Relaxed structures: I4/mmm Ca4Bi2O(001) on Pbam Bi2Al4O9(100)

6 cells of Ca4Bi2O(001) on 3 of Bi2Al4O9(100), with [010] along [01-1]; the film is strained by +4.8% and −1.6% in the plane and −0.5% along its normal. The learned potential PET-MAD placed the film on the substrate, for up to three pairs of terminations. DFT then relaxed up to 6 Å on each side of the interface, with the rest of the substrate held and the rest of the film rigid, and the same atoms of each slab alone.

The interface (60 Al, 66 Bi, 72 Ca and 153 O atoms), relaxed in r2SCAN+rVV10:
351
Lattice="5.6766 8.1016 0 -11.3532 8.1016 0 0 0 57.6" pbc="T T F"
Bi 0.001 1.065 6.852
Bi -5.675 9.166 6.852
Bi 0.001 9.166 6.852
O -5.676 7.503 8.065
O 0.001 7.503 8.065
O -5.676 15.604 8.065
O -1.372 1.779 8.18
O -9.983 9.891 8.176
O -7.049 9.881 8.18
O -4.306 9.891 8.176
O -1.372 9.881 8.18
O 1.371 9.891 8.176
O -8.516 7.452 8.266
O -2.84 7.452 8.266
O 2.837 7.452 8.266
Al -2.839 2.262 8.949
Al -8.516 10.364 8.949
Al -2.839 10.364 8.949
Al -9.917 7.83 9.23
Al -7.113 7.832 9.226
Al -4.24 7.83 9.23
Al -1.436 7.832 9.226
Al 1.436 7.83 9.23
Al 4.241 7.832 9.226
O -2.839 3.84 9.57
O -8.516 11.942 9.57
O -2.839 11.942 9.57
O -0.001 0.478 10.303
O -5.678 8.58 10.303
O -0.001 8.58 10.303
O -8.52 9.054 10.27
O -2.843 9.054 10.27
O 2.834 9.054 10.27
O -7.126 6.402 10.372
O -4.228 6.399 10.372
O -1.449 6.402 10.372
O 1.448 6.399 10.372
O 4.227 6.402 10.372
O -4.228 14.501 10.372
Al -2.838 5.299 10.495
Al 2.839 5.299 10.495
Al -2.838 13.4 10.495
Bi 0 2.693 10.621
Bi -5.677 10.794 10.621
Bi 0 10.794 10.621
Bi -5.677 6.749 11.896
Bi -0.001 6.749 11.896
Bi -5.677 14.851 11.896
Al -8.516 9.42 12.041
Al -2.839 9.42 12.041
Al 2.837 9.42 12.041
O -5.676 4.592 12.084
O 0 4.592 12.084
O -5.677 12.694 12.084
O -1.408 2.356 12.217
O 1.406 2.356 12.22
O -2.839 4.758 12.164
O 2.838 4.758 12.164
O -7.085 10.458 12.217
O -4.27 10.458 12.22
O -1.408 10.458 12.217
O 1.406 10.458 12.22
O -2.839 12.86 12.164
Al -4.199 4.051 13.185
Al -1.477 4.051 13.185
Al 1.477 4.051 13.185
O -8.515 8.102 13.185
O -2.838 8.102 13.185
O 2.838 8.102 13.185
Al -7.154 12.152 13.185
Al -4.199 12.152 13.185
Al -1.477 12.152 13.185
O -2.838 3.345 14.242
O -7.098 5.721 14.158
O -4.256 5.721 14.158
O -1.421 5.721 14.158
O 1.421 5.721 14.158
O -8.515 11.447 14.242
O -2.838 11.447 14.242
O -7.098 13.822 14.158
O -4.256 13.822 14.158
O 0 3.497 14.286
Al -8.515 6.788 14.329
Al -2.838 6.788 14.329
Al 2.838 6.788 14.329
O -5.677 11.598 14.286
O 0 11.598 14.286
Bi 0 1.337 14.469
Bi -5.677 9.439 14.469
Bi 0 9.439 14.469
Bi -5.677 5.388 15.748
Bi 0 5.388 15.748
Bi -5.677 13.49 15.748
Al -2.838 2.737 15.888
O -5.677 7.547 15.931
O 0 7.547 15.931
Al -8.515 10.839 15.888
Al -2.838 10.839 15.888
O -5.677 15.649 15.931
O -8.515 7.396 15.975
O -2.838 7.396 15.975
O 2.838 7.396 15.975
O -1.421 1.67 16.059
O -9.932 9.771 16.059
O -7.098 9.771 16.059
O -4.256 9.771 16.059
O -1.421 9.771 16.059
O 1.421 9.771 16.059
O -2.838 4.051 17.032
O 2.838 4.051 17.032
Al -9.876 8.102 17.032
Al -7.154 8.102 17.032
Al -4.199 8.102 17.032
Al -1.477 8.102 17.032
Al 1.477 8.102 17.032
Al 4.199 8.102 17.032
O -2.838 12.152 17.032
O -7.098 6.432 18.006
O -4.256 6.432 18.006
O -1.421 6.432 18.006
O 1.421 6.432 18.006
O 4.256 6.432 18.006
O -4.256 14.533 18.006
O 0 0.554 18.134
O -5.677 8.656 18.134
O 0 8.656 18.134
O -8.515 8.807 18.09
O -2.838 8.807 18.09
O 2.838 8.807 18.09
Al -2.838 5.364 18.177
Al 2.838 5.364 18.177
Al -2.838 13.466 18.177
Bi 0 2.713 18.317
Bi -5.677 10.815 18.317
Bi 0 10.815 18.317
Bi -5.677 6.764 19.596
Bi 0 6.764 19.596
Bi -5.677 14.866 19.596
Al -8.515 9.415 19.735
Al -2.838 9.415 19.735
Al 2.838 9.415 19.735
O -5.677 4.605 19.779
O 0 4.605 19.779
O -2.838 4.757 19.823
O 2.838 4.757 19.823
O -5.677 12.707 19.779
O -2.838 12.858 19.823
O -1.421 2.381 19.906
O 1.421 2.381 19.906
O -7.098 10.482 19.906
O -4.256 10.482 19.906
O -1.421 10.482 19.906
O 1.421 10.482 19.906
Al -4.199 4.051 20.88
Al -1.477 4.051 20.88
Al 1.477 4.051 20.88
O -8.515 8.102 20.88
O -2.838 8.102 20.88
O 2.838 8.102 20.88
Al -7.154 12.152 20.88
Al -4.199 12.152 20.88
Al -1.477 12.152 20.88
O -4.26 5.734 21.838
O -1.401 5.745 21.842
O 1.404 5.733 21.833
O -7.082 13.846 21.831
O -7.077 5.723 21.85
O -8.505 11.449 21.921
O -2.835 11.476 21.937
O -4.261 13.842 21.856
O -2.829 3.393 21.951
O 0.008 3.511 21.992
Al -8.503 6.771 22.002
Al -2.829 6.774 22.013
Al 2.837 6.77 21.977
O -5.675 11.602 21.988
O 0.004 11.606 21.979
Bi 0.052 1.348 22.163
Bi 0.024 9.443 22.173
Bi -5.692 9.452 22.177
Bi -5.651 5.404 23.44
Bi 0.025 5.456 23.459
Al -2.827 10.826 23.548
Bi -5.696 13.572 23.472
Al -2.772 2.75 23.567
Al -8.473 10.856 23.575
O -1.377 1.684 23.711
O 2.783 7.186 23.7
O -5.636 7.558 23.665
O -0.028 7.632 23.675
O -9.835 9.727 23.685
O -7.083 9.749 23.75
O -4.251 9.767 23.737
O -1.432 9.772 23.684
O 1.47 9.808 23.717
O -5.648 15.743 23.662
O -8.451 7.13 23.766
O -2.852 7.08 23.802
O 2.886 4.183 24.583
Al 1.458 8.17 24.748
O -3.019 12.145 24.742
O -2.878 4.065 24.794
Al -4.211 8.069 24.813
Al -9.851 8.194 24.766
Al -7.03 8.202 24.882
Al 4.328 8.326 24.885
Al -1.372 8.366 24.948
Al 2.842 5.836 25.049
Al -2.805 13.851 25.122
Al -2.747 5.784 25.182
O 1.359 6.484 25.647
O 4.314 6.548 25.598
O -4.308 14.534 25.61
O -6.99 6.39 25.728
O 2.842 8.902 25.7
O -2.895 8.962 25.716
O -4.257 6.392 25.785
O -1.33 6.565 25.84
O -8.47 8.799 25.785
O -5.598 8.654 25.935
O 0.104 8.887 25.902
O 0.18 0.639 26.009
Ca -4.503 10.553 26.063
Ca 1.583 10.545 26.358
Bi -5.608 15.122 27.322
Bi -5.614 6.824 27.488
Bi 0.144 7.146 27.483
Ca -9.294 9.848 27.459
Bi -5.157 3.78 29.075
Bi 1.347 4.66 29.132
Bi -8.802 6.306 29.117
Bi -6.013 10.383 29.1
Ca -2.678 11.02 29.143
Ca -1.862 4.233 29.159
Bi -2.491 7.576 29.159
Bi 4.209 9.004 29.211
Ca -6.908 13.379 29.293
Ca -7.502 8.31 31.404
O -2.741 11.024 31.419
Ca 0.06 2.818 31.543
O -1.872 4.222 31.473
Ca -3.788 5.644 31.529
Ca -0.409 6.295 31.54
Ca 2.825 7.006 31.549
Ca -10.77 7.693 31.484
Ca -4.276 8.905 31.521
Ca -0.861 9.591 31.516
Ca 2.353 10.28 31.532
O -6.662 13.627 31.521
Ca -6.985 5.022 31.556
Ca -8.074 11.54 31.637
Ca -4.681 12.349 31.58
O 0.972 8.293 31.848
O -5.646 6.978 31.855
O -9.395 9.616 31.854
Bi 1.455 4.912 33.817
Bi -2.329 7.613 33.817
Bi 4.294 8.963 33.817
Bi -6.114 10.313 33.817
Bi 0.509 11.664 33.817
Bi -3.275 14.364 33.817
Ca -1.858 4.235 34.174
Ca -5.642 6.936 34.174
Ca 0.98 8.286 34.174
Ca -9.427 9.636 34.174
Ca -2.804 10.986 34.174
Ca -6.588 13.687 34.174
Ca 1.452 4.911 37.044
Ca -2.332 7.612 37.044
Ca 4.29 8.962 37.044
Ca -6.117 10.312 37.044
Ca 0.506 11.663 37.044
Ca -3.279 14.363 37.044
Bi -1.86 4.237 37.401
Bi -5.644 6.937 37.401
Bi 0.978 8.287 37.401
Bi -9.429 9.638 37.401
Bi -2.806 10.988 37.401
Bi -6.591 13.688 37.401
Ca 0.035 2.885 39.705
O 1.452 4.913 39.705
Ca -3.749 5.585 39.705
Ca -0.441 6.261 39.705
Ca 2.873 6.936 39.705
O -2.332 7.614 39.705
Ca -7.534 8.286 39.705
Ca -4.225 8.962 39.705
O 4.291 8.964 39.705
Ca -0.911 9.636 39.705
O -6.116 10.314 39.705
Ca 2.398 10.312 39.705
Ca -8.009 11.662 39.705
O 0.506 11.664 39.705
Ca -4.695 12.337 39.705
Ca -1.387 13.012 39.705
O -3.278 14.365 39.705
Ca -5.171 15.713 39.705
Bi -1.856 4.237 42.009
Bi -5.641 6.938 42.009
Bi 0.982 8.288 42.009
Bi -9.425 9.638 42.009
Bi -2.802 10.988 42.009
Bi -6.587 13.689 42.009
Ca 1.453 4.91 42.366
Ca -2.331 7.611 42.366
Ca 4.292 8.961 42.366
Ca -6.115 10.311 42.366
Ca 0.507 11.662 42.366
Ca -3.277 14.362 42.366
Ca -1.859 4.236 45.236
Ca -5.644 6.937 45.236
Ca 0.979 8.287 45.236
Ca -9.428 9.637 45.236
Ca -2.806 10.988 45.236
Ca -6.59 13.688 45.236
Bi 1.451 4.912 45.593
Bi -2.333 7.612 45.593
Bi 4.29 8.963 45.593
Bi -6.117 10.313 45.593
Bi 0.505 11.663 45.593
Bi -3.279 14.364 45.593
Ca 0.032 2.887 47.886
Ca -3.752 5.588 47.886
Ca -0.44 6.264 47.907
Ca 2.87 6.938 47.886
Ca -7.537 8.288 47.886
Ca -4.224 8.965 47.907
Ca -0.914 9.638 47.886
Ca 2.399 10.315 47.907
Ca -8.008 11.665 47.907
Ca -4.698 12.339 47.886
Ca -1.386 13.015 47.907
Ca -5.17 15.716 47.907
O -1.862 4.235 47.958
O -5.646 6.936 47.958
O 0.977 8.286 47.958
O -9.431 9.636 47.958
O -2.808 10.986 47.958
O -6.592 13.687 47.958
Bi 1.449 4.911 50.265
Bi -2.335 7.612 50.265
Bi 4.288 8.962 50.265
Bi -6.12 10.312 50.265
Bi 0.503 11.663 50.265
Bi -3.281 14.363 50.265
Ca -1.858 4.237 50.392
Ca -5.643 6.937 50.392
Ca 0.98 8.287 50.392
Ca -9.427 9.637 50.392
Ca -2.804 10.988 50.392
Ca -6.589 13.688 50.392

The strained slab of I4/mmm Ca4Bi2O(001) alone (36 Bi, 72 Ca and 18 O atoms), relaxed in r2SCAN+rVV10:
126
Lattice="5.6766 8.1016 0 -11.3532 8.1016 0 0 0 34.56" pbc="T T F"
Ca -1.275 5.113 6.582
Ca -5.059 7.814 6.581
Ca 1.564 9.165 6.581
Ca -8.843 10.514 6.581
Ca -2.221 11.865 6.581
Ca -6.005 14.565 6.581
Bi -0.802 1.738 6.74
Bi -4.586 4.439 6.74
Bi 2.037 5.789 6.74
Bi -8.37 7.139 6.74
Bi -1.748 8.489 6.74
Bi -5.532 11.19 6.74
O -1.274 5.114 9.026
O -5.059 7.814 9.027
O 1.564 9.166 9.026
O -8.843 10.515 9.027
O -2.221 11.865 9.026
O -6.005 14.566 9.027
Ca -2.696 3.086 9.071
Ca 0.617 3.763 9.089
Ca -6.479 5.788 9.07
Ca -3.167 6.463 9.09
Ca 0.144 7.138 9.07
Ca 3.456 7.813 9.089
Ca -10.263 8.488 9.071
Ca -6.952 9.164 9.089
Ca -3.641 9.838 9.071
Ca -0.329 10.514 9.089
Ca -7.425 12.538 9.071
Ca -4.113 13.215 9.09
Bi -0.801 1.739 11.398
Bi -4.585 4.439 11.398
Bi 2.038 5.789 11.398
Bi -8.37 7.14 11.398
Bi -1.747 8.49 11.398
Bi -5.531 11.191 11.398
Ca -1.276 5.112 11.754
Ca -5.06 7.813 11.754
Ca 1.563 9.163 11.754
Ca -8.844 10.513 11.754
Ca -2.222 11.864 11.754
Ca -6.006 14.564 11.754
Ca -0.804 1.738 14.625
Ca -4.588 4.438 14.625
Ca 2.034 5.789 14.625
Ca -8.373 7.139 14.625
Ca -1.75 8.489 14.625
Ca -5.535 11.19 14.625
Bi -1.278 5.114 14.982
Bi -5.062 7.814 14.982
Bi 1.561 9.165 14.982
Bi -8.846 10.515 14.982
Bi -2.224 11.865 14.982
Bi -6.008 14.566 14.982
O -0.803 1.739 17.285
Ca -2.697 3.087 17.286
Ca 0.617 3.762 17.286
O -4.588 4.44 17.285
Ca -6.481 5.788 17.286
O 2.035 5.79 17.285
Ca -3.167 6.463 17.286
O -8.372 7.14 17.285
Ca 0.142 7.138 17.286
Ca 3.456 7.813 17.286
Ca -10.265 8.489 17.286
O -1.75 8.491 17.285
Ca -6.951 9.163 17.286
Ca -3.643 9.839 17.286
Ca -0.329 10.514 17.286
O -5.534 11.191 17.285
Ca -7.427 12.539 17.286
Ca -4.113 13.214 17.286
Bi -1.274 5.114 19.59
Bi -5.058 7.815 19.59
Bi 1.565 9.165 19.59
Bi -8.843 10.515 19.59
Bi -2.22 11.866 19.59
Bi -6.004 14.566 19.59
Ca -0.802 1.737 19.947
Ca -4.587 4.437 19.947
Ca 2.036 5.787 19.947
Ca -8.371 7.138 19.947
Ca -1.749 8.488 19.947
Ca -5.533 11.189 19.947
Ca -1.277 5.114 22.817
Ca -5.061 7.814 22.817
Ca 1.561 9.164 22.817
Ca -8.846 10.515 22.817
Ca -2.223 11.865 22.817
Ca -6.008 14.565 22.817
Bi -0.805 1.738 23.174
Bi -4.589 4.439 23.174
Bi 2.034 5.789 23.174
Bi -8.373 7.139 23.174
Bi -1.751 8.489 23.174
Bi -5.535 11.19 23.174
Ca -2.696 3.091 25.488
Ca 0.614 3.764 25.467
O -1.279 5.112 25.539
Ca -6.48 5.791 25.488
Ca -3.17 6.465 25.467
Ca 0.143 7.141 25.488
O -5.064 7.813 25.539
Ca 3.453 7.815 25.467
Ca -10.264 8.492 25.488
Ca -6.954 9.165 25.467
O 1.559 9.163 25.539
Ca -3.642 9.842 25.488
O -8.848 10.513 25.539
Ca -0.332 10.516 25.467
O -2.226 11.864 25.539
Ca -7.426 12.542 25.488
Ca -4.116 13.216 25.467
O -6.01 14.564 25.539
Bi -0.807 1.738 27.846
Bi -4.591 4.438 27.846
Bi 2.032 5.789 27.846
Bi -8.375 7.139 27.846
Bi -1.753 8.489 27.846
Bi -5.537 11.19 27.846
Ca -1.276 5.114 27.974
Ca -5.06 7.814 27.974
Ca 1.563 9.165 27.974
Ca -8.845 10.515 27.974
Ca -2.222 11.865 27.974
Ca -6.006 14.566 27.974
